CuVTeSe (Pmm2)

This crystal was built from CuVSSe (Pmm2; itself a randomly generated crystal) by replacing S by Te.

How was it computed?
VASP relaxed the cell in PBEsol, with PBE PAW potentials (V_sv, Cu, Se, Te), a 520 eV cutoff, Gaussian smearing of 0.1 eV. That geometry also served for PBE+U (GPAW; U = 5.0 eV on Cu 3d, U = 3.25 eV on V 3d). A copy was also relaxed with the machine-learned potential MACE-MPA-0.

Computing times, on virtual CPUs of a shared server
Method | k-points | One run
PBEsol (VASP) | 10×10×7 | not given
PBE+U (GPAW) | 10×10×7 | 4.5 min on 4 CPUs
TPSS (VASP) | 10×10×7 | not given
MACE-MPA-0 | n/a | under 1 s on 1 CPU
One run is the wall time to compute the 4-atom cell from scratch, at fixed geometry with those k-points, plus any analysis of its bands, orbitals and charges, which differs between methods.

Bulk CuVTeSe was computed with parallel spins. At its relaxed geometry under PBEsol, the lower of two antiparallel starts ends about 40 meV per magnetic atom higher, and no other order was tried.

Where are the atoms?
data_CuVTeSe
_symmetry_space_group_name_H-M 'Pmm2'
_symmetry_Int_Tables_number 25
_cell_length_a 4.066
_cell_length_b 4.145
_cell_length_c 5.593
_cell_angle_alpha 90
_cell_angle_beta 90
_cell_angle_gamma 90
loop_
_atom_site_label
_atom_site_fract_x
_atom_site_fract_y
_atom_site_fract_z
Te1 0 0.5 0.8937
V1 0.5 0.5 0.1858
Cu1 0 0 0.6231
Se1 0.5 0 0.4046

What is known of its stability?
At 0 K, MACE-MPA-0 finds no imaginary vibration in a supercell of 32 atoms.

What does the calculation predict?
Property | Method and value
Formation energy (eV/atom) | PBEsol gives −0.127, MACE-MPA-0 gives −0.208
Spin moment per atom (μB) | PBEsol gives 0.50, PBE+U gives 0.50
Volume per atom (Å³) | PBEsol gives 23.57, MACE-MPA-0 gives 25.21
Bulk modulus (GPa) | MACE-MPA-0 gives 46

It has no band gap in PBEsol, and the states at the Fermi level are mainly V d.